Relaxed structures: P-4m2 Si3Ge(112) [diamond structure (110)] on P-43m Cu3TaSe4(110)

1 cell of Si3Ge(112) on 1 of Cu3TaSe4(110), with [1-10] along [001]; the film is strained by +2.7% and +2.5% in the plane and −1.2% along its normal. The learned potential PET-MAD placed the film on the substrate, for up to three pairs of terminations. DFT then relaxed up to 6 Å on each side of the interface, with the rest of the substrate held and the rest of the film rigid, and the same atoms of each slab alone.

The interface (Cu15Ge12H4Se20Si36Ta5), relaxed in r2SCAN+rVV10:
92
Lattice="5.6194 0 0 0 7.947 0 0 0 57.6" pbc="T T F"
Se 4.286 4.203 6.895
Cu 3.056 6.09 7.391
Se 1.407 2.013 8.844
Cu 0.009 3.996 8.912
Ta 2.814 3.965 8.86
Se 1.389 6.023 9.007
Se 4.221 0.001 10.885
Cu 2.747 1.962 10.864
Se 4.204 3.929 10.876
Cu 2.856 5.931 10.933
Cu 0 0 12.88
Ta 2.81 0 12.88
Se 1.397 1.998 12.88
Se 1.397 5.949 12.88
Se 4.222 0 14.877
Cu 2.81 1.987 14.866
Se 4.222 3.973 14.855
Cu 2.81 5.96 14.866
Se 1.397 1.976 16.853
Cu 0 3.973 16.853
Ta 2.81 3.973 16.853
Se 1.397 5.971 16.853
Se 4.222 0 18.829
Cu 2.81 1.987 18.84
Cu 2.81 5.96 18.84
Se 4.222 3.973 18.851
Cu 0 0 20.827
Ta 2.81 0 20.827
Se 1.397 1.998 20.827
Se 1.397 5.949 20.827
Se 4.226 0.008 22.821
Cu 2.813 1.998 22.8
Se 4.244 3.98 22.774
Cu 2.827 5.958 22.804
Cu 0.105 3.928 24.652
Se 1.505 2 24.829
Ta 2.871 3.975 24.794
Se 1.437 5.973 24.804
Cu 2.85 6.052 26.732
Se 4.307 4.122 26.809
Ge 1.214 1.552 28.101
Si 2.747 7.604 28.415
Si 2.7 3.43 28.642
Si 1.718 5.591 28.939
Si 0.137 1.58 30.285
Si 5.5 5.481 30.319
Ge 4.287 7.57 30.284
Si 4.276 3.441 30.396
Si 1.44 1.533 32.25
Si 2.811 3.493 32.247
Ge 1.474 5.534 32.209
Si 2.855 7.551 32.227
Si 0.022 1.509 34.144
Ge 4.276 3.533 34.153
Si 0.025 5.557 34.163
Si 4.247 7.505 34.154
Ge 1.466 1.556 36.067
Si 2.834 3.579 36.077
Si 1.437 5.528 36.068
Si 2.832 7.478 36.058
Si 0.025 1.602 37.991
Si 4.247 3.551 37.982
Si 0.022 5.501 37.972
Ge 4.276 7.526 37.981
Si 1.437 1.573 39.897
Si 2.832 3.523 39.887
Ge 1.466 5.548 39.896
Si 2.834 7.572 39.906
Si 0.022 1.546 41.801
Ge 4.276 3.571 41.81
Si 0.025 5.594 41.82
Si 4.247 7.543 41.811
Ge 1.466 1.593 43.724
Si 2.834 3.617 43.734
Si 1.437 5.565 43.725
Si 2.832 7.515 43.715
Si 0.018 1.625 45.649
Si 4.252 3.588 45.631
Si 0.023 5.542 45.62
Ge 4.264 7.552 45.644
Si 1.455 1.603 47.534
Si 2.828 3.56 47.525
Ge 1.454 5.566 47.557
Si 2.812 7.583 47.564
Si 0.018 1.582 49.398
Ge 4.288 3.573 49.414
Si 5.586 5.596 49.431
Si 4.284 7.579 49.403
H 0.829 1.578 50.655
H 3.436 3.55 50.696
H 0.784 5.603 50.682
H 3.487 7.608 50.669

The strained slab of P-4m2 Si3Ge(112) [diamond structure (110)] alone (Ge12H4Si36), relaxed in r2SCAN+rVV10:
52
Lattice="5.6194 0 0 0 7.947 0 0 0 35.84" pbc="T T F"
Ge 1.288 1.599 6.705
Si 1.462 5.529 6.958
Si 2.514 3.519 7.524
Si 2.455 7.575 7.496
Si 0.031 5.522 8.823
Si 0.117 1.597 8.863
Si 4.36 3.533 8.896
Ge 4.358 7.559 8.858
Si 1.469 1.564 10.791
Si 2.838 3.536 10.767
Ge 1.457 5.55 10.766
Si 2.846 7.552 10.792
Si 0.043 1.532 12.694
Ge 4.297 3.557 12.703
Si 0.045 5.58 12.713
Si 4.267 7.529 12.704
Ge 1.487 1.58 14.617
Si 2.855 3.603 14.627
Si 1.458 5.552 14.618
Si 2.852 7.502 14.608
Si 0.045 1.626 16.541
Si 4.267 3.574 16.532
Si 0.043 5.524 16.522
Ge 4.297 7.549 16.531
Si 1.458 1.597 18.447
Si 2.852 3.547 18.437
Ge 1.487 5.572 18.446
Si 2.855 7.595 18.456
Si 0.043 1.569 20.351
Ge 4.297 3.594 20.36
Si 0.045 5.618 20.37
Si 4.267 7.566 20.361
Ge 1.487 1.617 22.274
Si 2.855 3.64 22.284
Si 1.458 5.589 22.275
Si 2.852 7.539 22.265
Si 0.038 1.649 24.199
Si 4.273 3.611 24.181
Si 0.043 5.565 24.17
Ge 4.285 7.575 24.194
Si 1.475 1.627 26.084
Si 2.848 3.584 26.075
Ge 1.474 5.59 26.107
Si 2.833 7.607 26.114
Si 0.039 1.605 27.948
Ge 4.309 3.596 27.964
Si 5.607 5.62 27.981
Si 4.305 7.602 27.953
H 0.849 1.601 29.205
H 3.456 3.574 29.246
H 0.805 5.626 29.232
H 3.507 7.631 29.219
